Relaxed point defects in SrSiAlN3 (Cc)

Each is one defect in a periodic cell, named by the atoms that it adds and removes. Nearby atoms may have rearranged, and its site needn't be the most stable one. Unless it was free, the lattice is the bulk crystal's, which may come from another functional.

N in place of one Al atom (Al11N37Si12Sr12, charge -1, atomic moments summing to 0.7 μB), loosely relaxed in r2SCAN:
72
Lattice="9.8647 0 0.0173 4.9324 -8.6437 0.0087 0.0359 0 -10.3156" pbc="T T T"
N 9.829 -7.455 -10.296
Sr 9.912 -4.685 -10.292
Sr 4.965 -1.841 -10.296
N 7.241 -6.514 -9.769
N 2.365 -3.627 -9.675
N 7.277 -0.709 -9.655
N 12.572 -6.348 -9.545
N 7.685 -3.465 -9.477
N 2.758 -0.643 -9.468
Al 11.745 -3.762 -7.857
Al 6.697 -0.82 -7.866
N 4.59 -7.242 -7.778
Sr 9.205 -6.677 -7.773
N 5.628 -6.579 -7.811
Si 12.718 -6.565 -7.843
N 9.935 -3.943 -7.789
Si 8.249 -3.631 -7.754
N 4.936 -1.327 -7.755
Sr 5.205 -4.008 -7.73
Sr 10.073 -1.163 -7.732
Si 3.266 -0.93 -7.735
N 11.889 -7.79 -7.095
N 2.404 -2.239 -7.024
N 12.676 -5.117 -6.94
N 7.538 -4.84 -6.868
N 7.763 -2.099 -6.95
N 7.661 -8.261 -6.745
Al 11.585 -7.735 -5.252
Al 1.837 -2.024 -5.25
Si 8.138 -7.856 -5.154
Si 3.271 -4.915 -5.234
Al 6.808 -4.899 -5.23
Sr 9.867 -4.667 -5.207
N 4.959 -4.635 -5.178
Si 8.183 -1.97 -5.226
Sr 4.954 -1.806 -5.175
Sr 5.046 -7.566 -5.141
N 9.88 -1.693 -5.122
N 9.799 -7.453 -5.041
N 2.376 -3.65 -4.478
N 7.268 -0.702 -4.498
N 7.256 -6.541 -4.419
N 12.626 -6.393 -4.372
N 7.656 -3.439 -4.311
N 2.722 -0.679 -4.26
Si 13.08 -6.628 -2.653
Al 11.669 -3.773 -2.676
Al 6.727 -0.857 -2.69
N 4.898 -6.978 -2.572
Sr 9.825 -6.797 -2.56
Al 6.727 -6.643 -2.637
N 9.845 -4.052 -2.572
Sr 4.976 -3.944 -2.604
Si 8.161 -3.704 -2.639
N 4.921 -1.224 -2.553
Sr 9.937 -1.093 -2.581
Si 3.24 -0.904 -2.614
N 12.143 -7.868 -1.907
N 7.256 -4.985 -1.909
N 2.345 -2.179 -1.878
N 7.643 -8.076 -1.758
N 12.617 -5.14 -1.781
N 7.683 -2.226 -1.757
Si 8.111 -7.81 -0.062
Al 11.596 -7.762 -0.105
Si 3.23 -4.879 -0.103
Al 6.73 -4.887 -0.092
Al 1.796 -2.007 -0.103
Si 8.154 -1.988 -0.054
Sr 4.979 -7.572 -0.038
N 4.905 -4.583 -0.003
N 9.842 -1.667 0.004

N in place of one Al atom (Al11N37Si12Sr12, charge -3, atomic moments summing to 0.7 μB), loosely relaxed in r2SCAN:
72
Lattice="9.8647 0 0.0173 4.9324 -8.6437 0.0087 0.0359 0 -10.3156" pbc="T T T"
Sr 9.925 -4.708 -10.291
Sr 4.985 -1.877 -10.289
Sr 5.133 -7.423 -9.973
N 7.441 -6.42 -9.829
N 2.384 -3.617 -9.676
N 7.257 -0.731 -9.663
N 12.578 -6.345 -9.538
N 7.701 -3.454 -9.507
N 2.774 -0.618 -9.48
Al 11.76 -3.781 -7.851
Al 6.641 -0.825 -7.881
Si 12.67 -6.687 -7.804
Sr 9.124 -6.645 -7.811
Sr 5.217 -4.251 -7.763
N 9.937 -3.931 -7.814
Si 8.251 -3.594 -7.775
N 4.934 -1.499 -7.803
Si 3.302 -0.973 -7.75
Sr 10.079 -1.179 -7.716
N 5.336 -6.675 -7.577
N 14.133 -7.554 -7.505
N 11.523 -7.746 -7.171
N 2.387 -2.239 -7.013
N 7.779 -2.064 -6.966
N 12.635 -5.164 -6.932
N 7.55 -4.813 -6.878
N 7.787 -8.3 -6.735
Al 11.552 -7.726 -5.29
Sr 5.086 -7.549 -5.23
Si 3.258 -4.925 -5.247
Al 6.785 -4.898 -5.243
Sr 9.853 -4.677 -5.231
Al 1.816 -2.026 -5.24
Si 8.18 -1.953 -5.236
Sr 4.937 -1.846 -5.238
Si 8.173 -7.853 -5.132
N 4.939 -4.574 -5.144
N 9.87 -1.704 -5.084
N 9.803 -7.425 -4.91
N 2.353 -3.66 -4.481
N 7.232 -0.699 -4.538
N 7.271 -6.524 -4.435
N 12.644 -6.411 -4.379
N 7.659 -3.429 -4.336
N 2.72 -0.684 -4.264
Si 13.105 -6.639 -2.653
Al 11.657 -3.756 -2.678
Si 8.174 -3.678 -2.666
Al 6.721 -0.858 -2.722
Al 6.731 -6.632 -2.646
N 9.845 -4.064 -2.57
Sr 4.951 -3.962 -2.615
N 4.931 -1.276 -2.571
Si 3.262 -0.904 -2.627
N 4.915 -6.953 -2.522
Sr 9.869 -6.755 -2.539
Sr 9.943 -0.965 -2.525
N 7.239 -4.946 -1.968
N 12.151 -7.88 -1.939
N 2.343 -2.162 -1.881
N 7.688 -8.063 -1.79
N 12.595 -5.146 -1.787
N 7.718 -2.2 -1.784
Si 8.178 -7.786 -0.101
Al 11.651 -7.776 -0.119
Si 3.229 -4.897 -0.104
Al 6.768 -4.863 -0.148
N 4.917 -4.601 -0.051
Al 1.799 -1.991 -0.1
Si 8.166 -1.969 -0.065
N 9.858 -7.502 -0.013
N 9.851 -1.645 0.01

N in place of one Si atom (Al12N37Si11Sr12, charge +1), loosely relaxed in r2SCAN:
72
Lattice="9.8647 0 0.0173 4.9324 -8.6437 0.0087 0.0359 0 -10.3156" pbc="T T T"
N 9.863 -7.404 -10.288
N 4.907 -4.606 -10.268
N 9.857 -1.727 -10.296
N 7.228 -6.528 -9.676
N 7.24 -0.8 -9.673
N 2.301 -3.732 -9.549
N 7.618 -3.495 -9.546
N 2.75 -0.628 -9.511
N 12.712 -6.608 -9.296
N 13.279 -7.117 -8.104
Al 6.777 -6.594 -7.9
Al 6.713 -0.928 -7.908
N 4.705 -6.979 -7.849
Si 8.048 -3.715 -7.831
Si 3.226 -0.815 -7.808
Sr 10.088 -6.727 -7.736
Sr 4.645 -4.076 -7.676
N 9.72 -4.023 -7.741
Al 11.546 -3.754 -7.727
N 4.913 -1.113 -7.721
Sr 9.874 -1.148 -7.713
N 12.492 -7.871 -7.265
N 7.073 -4.962 -7.122
N 2.333 -2.1 -7.06
N 7.616 -7.97 -6.946
N 7.632 -2.225 -6.927
N 12.209 -5.052 -6.641
Al 11.703 -7.667 -5.256
N 9.874 -7.45 -5.25
Al 6.682 -4.863 -5.279
Si 8.168 -7.752 -5.246
Sr 4.934 -7.491 -5.151
Si 3.119 -4.871 -5.158
N 4.845 -4.662 -5.169
Sr 9.936 -4.637 -5.151
Al 1.829 -1.993 -5.234
Si 8.16 -2.004 -5.235
Sr 4.987 -1.782 -5.188
N 9.852 -1.714 -5.157
N 7.292 -6.469 -4.494
N 7.295 -0.672 -4.535
N 7.62 -3.47 -4.366
N 2.421 -3.533 -4.309
N 2.752 -0.585 -4.348
N 12.546 -6.354 -4.226
Al 6.742 -6.622 -2.693
Si 8.138 -3.735 -2.666
Al 6.748 -0.871 -2.707
N 4.913 -6.957 -2.573
Sr 9.916 -6.836 -2.601
Si 13.089 -6.648 -2.576
N 9.826 -4.064 -2.563
Sr 4.888 -3.951 -2.626
Al 11.652 -3.757 -2.572
N 4.933 -1.179 -2.585
Sr 9.926 -1.129 -2.609
Si 3.25 -0.858 -2.639
N 7.219 -4.991 -1.913
N 7.672 -8.016 -1.768
N 12.218 -7.933 -1.847
N 7.684 -2.248 -1.807
N 2.382 -2.142 -1.824
N 12.531 -5.22 -1.625
Al 11.597 -7.858 -0.099
Si 8.154 -7.789 -0.067
Sr 4.989 -7.673 -0.119
Al 6.671 -4.89 -0.118
Al 1.778 -2.047 -0.056
Si 8.132 -2.044 -0.1
Si 3.227 -4.929 -0.003
Sr 9.785 -4.665 -0.003
Sr 4.922 -1.887 -0.01

N in place of one Si atom (Al12N37Si11Sr12, charge -1), loosely relaxed in r2SCAN:
72
Lattice="9.8647 0 0.0173 4.9324 -8.6437 0.0087 0.0359 0 -10.3156" pbc="T T T"
Sr 4.901 -1.881 -10.282
Sr 4.738 -7.524 -10.175
N 7.14 -6.529 -9.674
N 12.397 -6.324 -9.694
N 7.178 -0.755 -9.701
N 2.316 -3.579 -9.618
N 7.614 -3.493 -9.542
N 2.728 -0.608 -9.491
Al 6.827 -6.662 -7.855
Al 6.768 -0.961 -7.895
N 13.68 -7.721 -7.781
Sr 10.42 -6.734 -7.803
N 9.762 -4.03 -7.774
Si 8.07 -3.752 -7.837
Al 11.611 -3.747 -7.786
Sr 9.96 -1.278 -7.752
Si 3.276 -0.809 -7.806
Sr 4.618 -4.351 -7.745
N 4.962 -1.112 -7.721
N 4.878 -7.001 -7.442
N 7.125 -4.998 -7.109
N 2.378 -2.095 -7.052
N 12.642 -8.022 -6.987
N 7.743 -7.974 -6.938
N 7.679 -2.269 -6.93
N 12.247 -5.038 -6.679
Si 8.228 -7.737 -5.251
Al 6.687 -4.876 -5.279
Al 11.752 -7.715 -5.183
N 9.932 -7.425 -5.217
Si 3.142 -4.861 -5.188
Sr 9.95 -4.66 -5.195
N 4.864 -4.596 -5.151
Al 1.838 -1.974 -5.241
Si 8.173 -2.022 -5.231
Sr 4.965 -1.858 -5.228
N 9.862 -1.702 -5.147
Sr 4.949 -7.578 -5.044
N 7.297 -6.483 -4.481
N 7.275 -0.739 -4.5
N 2.395 -3.524 -4.377
N 7.644 -3.49 -4.375
N 2.773 -0.567 -4.376
N 12.596 -6.345 -4.272
Al 6.697 -6.618 -2.66
Si 8.124 -3.726 -2.665
Al 6.686 -0.87 -2.705
Si 3.21 -0.832 -2.659
Sr 9.849 -6.782 -2.602
Si 13.052 -6.585 -2.597
N 9.805 -4.044 -2.576
Sr 4.888 -3.923 -2.61
Al 11.623 -3.691 -2.649
N 4.881 -1.2 -2.583
N 4.874 -6.944 -2.519
Sr 9.853 -1.031 -2.532
N 12.119 -7.887 -1.947
N 7.214 -4.989 -1.911
N 2.276 -2.071 -1.883
N 7.646 -8 -1.787
N 12.568 -5.066 -1.815
N 7.638 -2.242 -1.804
Al 11.552 -7.752 -0.167
Si 8.08 -7.775 -0.068
Si 3.096 -4.912 -0.103
Al 6.623 -4.886 -0.122
Al 1.739 -1.972 -0.096
Si 8.088 -2.015 -0.096
N 9.741 -7.42 -0.002
Sr 9.843 -4.696 -0.009
N 4.81 -4.597 -0.014
N 9.772 -1.676 0.001

N in place of one Si atom (Al12N37Si11Sr12, charge -3), loosely relaxed in r2SCAN:
72
Lattice="9.8647 0 0.0173 4.9324 -8.6437 0.0087 0.0359 0 -10.3156" pbc="T T T"
Sr 9.872 -4.708 -10.292
Sr 4.955 -1.947 -10.174
Sr 4.699 -7.514 -10.094
N 7.166 -6.516 -9.694
N 12.341 -6.259 -9.726
N 7.254 -0.701 -9.671
N 2.315 -3.541 -9.634
N 7.582 -3.472 -9.555
N 2.789 -0.6 -9.517
Al 6.87 -6.724 -7.844
Sr 4.454 -4.865 -7.785
N 9.729 -3.991 -7.807
Si 8.03 -3.744 -7.837
Al 11.57 -3.635 -7.794
Al 6.823 -0.878 -7.834
Si 3.325 -0.764 -7.816
Sr 10.509 -6.724 -7.749
Sr 9.832 -1.203 -7.699
N 5.004 -1.123 -7.73
N 5.183 -7.472 -7.625
N 13.664 -7.028 -7.248
N 7.12 -5.013 -7.131
N 2.327 -1.985 -7.066
N 7.977 -7.905 -6.973
N 12.675 -8.088 -6.872
N 7.632 -2.295 -6.893
N 12.084 -4.908 -6.616
Si 8.272 -7.732 -5.253
Al 6.671 -4.902 -5.318
Sr 4.955 -1.941 -5.312
Al 11.758 -7.784 -5.191
Sr 4.897 -7.531 -5.182
Si 3.101 -4.857 -5.179
N 4.837 -4.646 -5.198
Sr 9.918 -4.641 -5.219
Si 8.142 -2.04 -5.205
Al 1.82 -1.948 -5.245
N 9.955 -7.414 -5.113
N 9.838 -1.759 -5.093
N 7.305 -6.487 -4.497
N 2.442 -3.477 -4.354
N 7.599 -3.52 -4.364
N 7.229 -0.798 -4.44
N 2.802 -0.57 -4.391
N 12.556 -6.345 -4.277
Al 6.692 -6.626 -2.686
Si 8.112 -3.73 -2.665
Al 11.6 -3.658 -2.656
Al 6.652 -0.882 -2.677
Si 3.214 -0.833 -2.663
Sr 9.86 -6.752 -2.611
Si 13.053 -6.581 -2.619
N 9.792 -4.055 -2.577
Sr 4.879 -3.934 -2.637
N 4.87 -6.933 -2.526
N 4.866 -1.253 -2.53
Sr 9.813 -0.965 -2.547
N 12.123 -7.883 -1.946
N 7.197 -4.989 -1.92
N 2.216 -2.032 -1.903
N 7.667 -7.986 -1.81
N 12.555 -5.048 -1.85
N 7.636 -2.243 -1.789
Al 11.545 -7.729 -0.167
Si 8.097 -7.763 -0.085
Si 3.071 -4.873 -0.148
Al 6.613 -4.895 -0.128
N 4.793 -4.598 -0.053
Si 8.102 -2.003 -0.088
Al 1.74 -1.927 -0.097
N 9.751 -7.392 -0.014
N 9.777 -1.654 -0.001

N in place of one Si atom (Al12N37Si11Sr12, charge -5), loosely relaxed in r2SCAN:
72
Lattice="9.8647 0 0.0173 4.9324 -8.6437 0.0087 0.0359 0 -10.3156" pbc="T T T"
Sr 9.881 -4.737 -10.259
Sr 4.911 -1.915 -10.258
Sr 4.739 -7.399 -9.94
N 7.305 -6.476 -9.703
N 12.32 -6.264 -9.742
N 2.333 -3.529 -9.661
N 7.2 -0.763 -9.637
N 2.789 -0.618 -9.562
N 7.592 -3.521 -9.502
N 5.524 -7.888 -7.761
Al 6.984 -6.714 -7.838
Sr 10.603 -6.687 -7.759
Sr 4.724 -4.322 -7.77
N 9.805 -3.969 -7.833
Si 8.105 -3.787 -7.79
Al 11.624 -3.624 -7.813
N 4.883 -1.463 -7.801
Al 6.667 -0.965 -7.777
Si 3.287 -0.818 -7.837
N 5.129 -6.493 -7.708
Sr 9.688 -1.304 -7.735
N 2.225 -1.962 -7.072
N 8.179 -7.935 -6.981
N 7.43 -5.084 -6.973
N 7.564 -2.379 -6.856
N 12.174 -8.187 -6.83
N 12.237 -4.909 -6.699
Sr 4.692 -7.428 -5.535
Al 6.664 -4.927 -5.295
Sr 9.886 -4.663 -5.257
Al 1.736 -1.924 -5.264
Sr 4.908 -1.87 -5.255
Al 11.62 -7.836 -5.155
Si 8.232 -7.741 -5.238
Si 3.095 -4.82 -5.198
Si 8.081 -2.061 -5.177
N 4.833 -4.555 -5.142
N 9.766 -1.76 -5.08
N 9.861 -7.372 -4.9
N 7.16 -6.557 -4.534
N 2.346 -3.48 -4.388
N 7.199 -0.832 -4.361
N 2.759 -0.595 -4.399
N 12.499 -6.33 -4.299
N 7.582 -3.55 -4.321
Al 6.64 -6.664 -2.727
Al 11.562 -3.654 -2.665
Si 3.169 -0.836 -2.68
N 4.831 -6.93 -2.556
Si 13.026 -6.585 -2.644
N 9.762 -4.067 -2.55
Sr 4.891 -3.964 -2.629
Si 8.086 -3.751 -2.643
Al 6.606 -0.903 -2.637
Sr 9.722 -0.904 -2.566
Sr 9.853 -6.713 -2.534
N 4.817 -1.279 -2.54
N 12.112 -7.901 -1.945
N 7.181 -5.032 -1.932
N 12.535 -5.046 -1.855
N 2.157 -2.02 -1.927
N 7.661 -7.983 -1.827
N 7.563 -2.287 -1.746
Si 8.117 -7.784 -0.093
Al 11.578 -7.775 -0.145
Si 3.087 -4.88 -0.138
Al 6.627 -4.916 -0.124
N 4.804 -4.575 -0.095
Si 8.067 -2.037 -0.059
Al 1.701 -1.923 -0.114
N 9.783 -7.485 -0.024
N 9.739 -1.704 -0.03

N in place of one Si atom (Al12N37Si11Sr12, charge +2, atomic moments summing to 0.7 μB), loosely relaxed in r2SCAN:
72
Lattice="9.8647 0 0.0173 4.9324 -8.6437 0.0087 0.0359 0 -10.3156" pbc="T T T"
N 9.863 -7.423 -10.291
N 4.92 -4.595 -10.265
N 7.234 -6.535 -9.668
N 7.267 -0.784 -9.655
N 2.311 -3.728 -9.569
N 7.624 -3.489 -9.532
N 2.748 -0.637 -9.52
N 12.697 -6.574 -9.278
N 13.27 -7.077 -8.09
Al 6.774 -6.592 -7.896
Al 6.709 -0.911 -7.901
N 4.686 -6.944 -7.831
Si 8.057 -3.708 -7.825
Al 11.529 -3.71 -7.795
Si 3.217 -0.821 -7.818
Sr 10.025 -6.755 -7.749
Sr 4.72 -3.978 -7.692
N 9.732 -4.023 -7.735
N 4.907 -1.107 -7.724
Sr 9.863 -1.118 -7.724
N 12.465 -7.819 -7.251
N 7.1 -4.967 -7.107
N 2.329 -2.113 -7.07
N 7.605 -7.979 -6.945
N 7.624 -2.22 -6.925
N 12.204 -4.975 -6.598
Al 6.697 -4.874 -5.271
Al 1.812 -1.989 -5.256
Si 8.172 -7.767 -5.248
Al 11.699 -7.694 -5.225
N 9.879 -7.464 -5.249
N 4.865 -4.671 -5.177
Si 8.158 -2.004 -5.234
Sr 4.984 -1.783 -5.177
N 9.848 -1.722 -5.163
Sr 4.95 -7.546 -5.14
Si 3.183 -4.9 -5.105
Sr 9.863 -4.676 -5.147
N 7.309 -6.477 -4.493
N 7.294 -0.684 -4.521
N 2.38 -3.57 -4.375
N 7.615 -3.47 -4.358
N 2.74 -0.599 -4.359
N 12.569 -6.373 -4.234
Al 6.747 -6.628 -2.691
Si 8.128 -3.737 -2.652
Al 6.741 -0.875 -2.696
N 4.92 -6.954 -2.577
Sr 9.911 -6.85 -2.586
Si 13.099 -6.657 -2.569
N 9.815 -4.075 -2.578
Sr 4.933 -3.948 -2.594
Al 11.632 -3.784 -2.593
N 4.921 -1.171 -2.591
Sr 9.917 -1.132 -2.606
Si 3.235 -0.867 -2.649
N 7.228 -5.004 -1.9
N 2.373 -2.171 -1.865
N 7.663 -8.03 -1.77
N 12.221 -7.936 -1.84
N 7.67 -2.253 -1.792
N 12.549 -5.214 -1.641
Si 8.15 -7.799 -0.072
Al 11.605 -7.849 -0.09
Sr 4.98 -7.669 -0.116
Al 6.684 -4.893 -0.106
Al 1.784 -2.048 -0.084
Si 8.141 -2.04 -0.092
Si 3.243 -4.916 -0.018
Sr 9.785 -4.676 -0.019
Sr 4.93 -1.856 -0.025
N 9.83 -1.732 0.014

N in place of one Si atom (Al12N37Si11Sr12, charge -2, atomic moments summing to 0.7 μB), loosely relaxed in r2SCAN:
72
Lattice="9.8647 0 0.0173 4.9324 -8.6437 0.0087 0.0359 0 -10.3156" pbc="T T T"
Sr 4.772 -7.567 -10.267
Sr 4.96 -1.921 -10.193
N 7.149 -6.521 -9.69
N 12.487 -6.317 -9.662
N 7.256 -0.713 -9.668
N 2.308 -3.578 -9.623
N 7.584 -3.473 -9.551
N 2.782 -0.598 -9.508
Al 6.823 -6.703 -7.861
Al 6.814 -0.89 -7.853
N 5.017 -7.404 -7.762
Sr 10.433 -6.719 -7.757
Sr 4.438 -4.819 -7.807
N 9.718 -3.998 -7.793
Si 8.022 -3.744 -7.838
Al 11.559 -3.658 -7.787
Si 3.304 -0.762 -7.806
Sr 9.845 -1.212 -7.719
N 4.996 -1.046 -7.711
N 13.665 -7.093 -7.1
N 7.091 -5.008 -7.137
N 2.343 -2.015 -7.066
N 12.63 -8.047 -6.923
N 7.844 -7.925 -6.943
N 7.629 -2.284 -6.901
N 12.077 -4.937 -6.615
Al 6.664 -4.885 -5.317
Sr 4.958 -1.923 -5.301
Al 11.735 -7.762 -5.192
Si 8.249 -7.729 -5.242
Si 3.098 -4.864 -5.178
N 4.829 -4.665 -5.216
Sr 9.914 -4.639 -5.205
Al 1.826 -1.958 -5.247
Si 8.142 -2.032 -5.215
Sr 4.992 -7.558 -5.074
N 9.931 -7.408 -5.145
N 9.84 -1.737 -5.122
N 7.301 -6.471 -4.491
N 7.251 -0.768 -4.458
N 2.445 -3.484 -4.351
N 7.595 -3.505 -4.367
N 2.774 -0.562 -4.376
N 12.568 -6.358 -4.278
Al 6.717 -6.611 -2.675
Si 8.114 -3.724 -2.667
Al 6.671 -0.873 -2.682
Si 3.223 -0.831 -2.655
N 4.886 -6.931 -2.551
Sr 9.883 -6.76 -2.598
Si 13.059 -6.59 -2.618
N 9.799 -4.032 -2.588
Sr 4.877 -3.924 -2.635
Al 11.616 -3.671 -2.648
N 4.879 -1.232 -2.551
Sr 9.834 -1.042 -2.556
N 12.147 -7.889 -1.926
N 7.214 -4.984 -1.912
N 2.254 -2.05 -1.887
N 7.677 -7.984 -1.796
N 12.543 -5.074 -1.829
N 7.638 -2.24 -1.792
Si 8.111 -7.757 -0.074
Al 11.583 -7.719 -0.137
Si 3.097 -4.899 -0.133
Al 6.613 -4.881 -0.127
N 4.805 -4.558 -0.07
Al 1.754 -1.954 -0.088
Si 8.101 -2.009 -0.089
N 9.771 -7.368 0.002
Sr 9.822 -4.672 0.016
N 9.785 -1.687 -0.004

N in place of one Si atom (Al12N37Si11Sr12, charge -4, atomic moments summing to 0.7 μB), loosely relaxed in r2SCAN:
72
Lattice="9.8647 0 0.0173 4.9324 -8.6437 0.0087 0.0359 0 -10.3156" pbc="T T T"
Sr 9.871 -4.728 -10.267
Sr 4.913 -1.906 -10.272
Sr 4.793 -7.427 -10.027
N 7.274 -6.481 -9.718
N 12.403 -6.298 -9.721
N 2.316 -3.547 -9.653
N 7.194 -0.766 -9.632
N 2.782 -0.607 -9.564
N 7.6 -3.516 -9.512
Al 7.042 -6.696 -7.881
Sr 10.662 -6.681 -7.759
Sr 4.697 -4.273 -7.764
N 9.776 -3.979 -7.799
Si 8.076 -3.782 -7.798
Al 11.6 -3.621 -7.807
N 4.873 -1.46 -7.794
Al 6.662 -0.969 -7.774
Si 3.278 -0.827 -7.845
N 5.491 -7.831 -7.696
N 5.082 -6.547 -7.652
Sr 9.658 -1.297 -7.732
N 2.196 -1.952 -7.088
N 8.127 -7.935 -6.997
N 7.304 -5.07 -7.031
N 7.549 -2.385 -6.854
N 12.216 -8.2 -6.834
N 12.258 -4.906 -6.713
Sr 4.722 -7.473 -5.405
Al 6.653 -4.917 -5.292
Al 1.735 -1.926 -5.269
Al 11.632 -7.842 -5.167
Si 8.226 -7.741 -5.246
Si 3.099 -4.823 -5.199
Sr 9.901 -4.664 -5.237
Si 8.082 -2.061 -5.18
Sr 4.915 -1.86 -5.239
N 4.831 -4.554 -5.138
N 9.766 -1.755 -5.091
N 9.863 -7.383 -4.941
N 7.168 -6.548 -4.544
N 2.337 -3.486 -4.394
N 7.209 -0.828 -4.361
N 2.751 -0.59 -4.402
N 12.508 -6.335 -4.301
N 7.592 -3.554 -4.329
Al 6.649 -6.658 -2.729
Al 11.569 -3.66 -2.661
Si 3.171 -0.834 -2.68
N 4.836 -6.945 -2.556
Si 13.027 -6.589 -2.638
Sr 4.884 -3.959 -2.624
Si 8.089 -3.752 -2.645
Al 6.614 -0.899 -2.636
Sr 9.729 -0.94 -2.566
Sr 9.868 -6.727 -2.548
N 9.767 -4.062 -2.549
N 4.822 -1.268 -2.549
N 12.117 -7.902 -1.938
N 7.181 -5.03 -1.937
N 2.17 -2.026 -1.922
N 7.668 -7.978 -1.828
N 12.533 -5.055 -1.844
N 7.567 -2.285 -1.75
Si 8.127 -7.779 -0.103
Al 11.591 -7.772 -0.141
Si 3.095 -4.889 -0.132
Al 6.631 -4.895 -0.139
N 4.811 -4.576 -0.078
Si 8.066 -2.03 -0.064
Al 1.705 -1.93 -0.112
N 9.789 -7.453 -0.012
N 9.741 -1.685 -0.019

Sr in place of one N atom (Al12N35Si12Sr13, charge +1), loosely relaxed in r2SCAN:
72
Lattice="9.8647 0 0.0173 4.9324 -8.6437 0.0087 0.0359 0 -10.3156" pbc="T T T"
Sr 4.92 -7.522 -10.253
N 9.86 -1.781 -10.254
N 7.514 -6.381 -9.837
N 12.369 -6.286 -9.571
N 2.372 -3.583 -9.59
N 7.342 -0.699 -9.621
N 7.576 -3.468 -9.499
N 2.734 -0.562 -9.532
Al 6.987 -6.652 -8.134
Si 12.918 -6.417 -7.912
N 9.772 -4.01 -7.77
Sr 4.894 -3.845 -7.844
Si 8.088 -3.739 -7.817
Al 11.587 -3.696 -7.822
Sr 9.864 -1.154 -7.753
N 4.924 -1.114 -7.772
Si 3.238 -0.812 -7.833
Al 6.751 -0.836 -7.843
Sr 9.972 -6.842 -7.749
N 12.315 -7.86 -7.051
N 7.206 -5.053 -7.098
N 2.329 -2.088 -7.085
N 7.722 -7.972 -6.953
N 7.596 -2.267 -6.923
N 12.308 -5.109 -6.822
Sr 5.13 -6.901 -6.436
Al 11.678 -7.725 -5.257
Al 6.713 -4.851 -5.269
N 4.868 -4.564 -5.3
Al 1.801 -2.015 -5.283
Si 8.132 -7.755 -5.232
Si 3.175 -4.884 -5.222
Sr 9.895 -4.657 -5.195
Si 8.123 -2.058 -5.244
N 9.824 -1.854 -5.171
Sr 4.949 -1.773 -5.21
N 9.835 -7.425 -5.146
N 7.142 -6.523 -4.502
N 7.301 -0.724 -4.5
N 2.346 -3.599 -4.448
N 2.693 -0.613 -4.382
Sr 4.771 -8.201 -4.311
N 12.646 -6.38 -4.298
N 7.6 -3.487 -4.346
Al 6.707 -6.585 -2.657
Si 8.107 -3.721 -2.656
Al 11.643 -3.742 -2.668
Si 3.215 -0.855 -2.688
Al 6.718 -0.862 -2.707
Sr 9.896 -6.816 -2.604
Si 13.062 -6.546 -2.558
N 9.804 -3.998 -2.569
Sr 4.898 -3.933 -2.628
N 4.9 -1.182 -2.639
N 4.888 -6.79 -2.368
Sr 9.908 -1.403 -2.309
N 12.206 -7.894 -1.921
N 7.203 -4.962 -1.946
N 2.359 -2.14 -1.872
N 7.657 -8.015 -1.838
N 12.514 -5.095 -1.746
N 7.62 -2.244 -1.745
Si 8.183 -7.799 -0.164
Al 6.671 -4.837 -0.165
Al 11.637 -7.789 -0.143
N 9.851 -7.584 -0.065
Si 3.158 -4.853 -0.085
Al 1.812 -1.998 -0.057
Sr 4.959 -1.761 -0.052
Sr 9.829 -4.742 0.005
N 4.849 -4.59 -0.02
Si 8.115 -2.031 -0.029

Sr in place of one N atom (Al12N35Si12Sr13, charge +3), loosely relaxed in r2SCAN:
72
Lattice="9.8647 0 0.0173 4.9324 -8.6437 0.0087 0.0359 0 -10.3156" pbc="T T T"
N 9.845 -1.782 -10.244
N 7.306 -6.47 -9.791
N 12.464 -6.346 -9.603
N 2.336 -3.629 -9.615
N 7.296 -0.716 -9.641
N 7.613 -3.504 -9.487
N 2.702 -0.582 -9.531
Si 13.002 -6.571 -7.988
Al 7.109 -6.548 -8.041
Sr 4.902 -3.696 -7.86
Al 6.746 -0.858 -7.858
Sr 10.033 -6.896 -7.767
Al 11.633 -3.756 -7.83
Si 8.117 -3.745 -7.81
Sr 9.862 -1.141 -7.751
N 4.905 -1.047 -7.764
Si 3.21 -0.821 -7.849
N 9.798 -4.105 -7.711
N 12.317 -7.884 -7.056
N 7.135 -5.01 -7.07
N 2.346 -2.122 -7.096
N 7.603 -7.965 -6.968
N 12.635 -5.145 -6.938
N 7.604 -2.28 -6.93
Sr 5.098 -6.606 -6.199
Al 11.677 -7.726 -5.261
Si 8.126 -2.058 -5.25
Al 1.794 -2.028 -5.304
Si 8.105 -7.744 -5.231
N 9.812 -7.426 -5.186
Si 3.202 -4.831 -5.224
Al 6.736 -4.756 -5.205
Sr 9.868 -4.657 -5.152
N 4.894 -4.427 -5.218
N 9.825 -1.872 -5.206
Sr 4.938 -1.719 -5.195
N 7.101 -6.505 -4.526
N 2.279 -3.625 -4.483
N 7.304 -0.724 -4.509
N 12.749 -6.393 -4.379
N 2.659 -0.601 -4.388
Sr 14.613 -8.313 -4.291
N 7.648 -3.465 -4.313
Al 6.688 -6.595 -2.663
Al 11.645 -3.756 -2.668
Si 3.197 -0.852 -2.686
Al 6.712 -0.865 -2.712
Sr 9.855 -6.833 -2.591
Si 13.071 -6.552 -2.587
Sr 4.91 -3.889 -2.59
Si 8.115 -3.73 -2.622
N 4.886 -1.15 -2.646
N 9.811 -4.004 -2.542
N 4.881 -6.845 -2.4
Sr 9.907 -1.435 -2.298
N 12.171 -7.879 -1.959
N 7.221 -4.991 -1.928
N 2.363 -2.154 -1.877
N 7.625 -8.022 -1.825
N 12.543 -5.103 -1.773
N 7.601 -2.256 -1.734
Al 11.613 -7.793 -0.176
Al 6.652 -4.84 -0.156
Si 8.139 -7.807 -0.149
Si 3.176 -4.865 -0.105
Al 1.799 -2.03 -0.058
Sr 4.929 -1.741 -0.085
Sr 4.916 -7.587 -0.032
N 9.807 -7.506 -0.047
Sr 9.843 -4.725 0.004
N 4.85 -4.556 0
Si 8.099 -2.043 -0.025
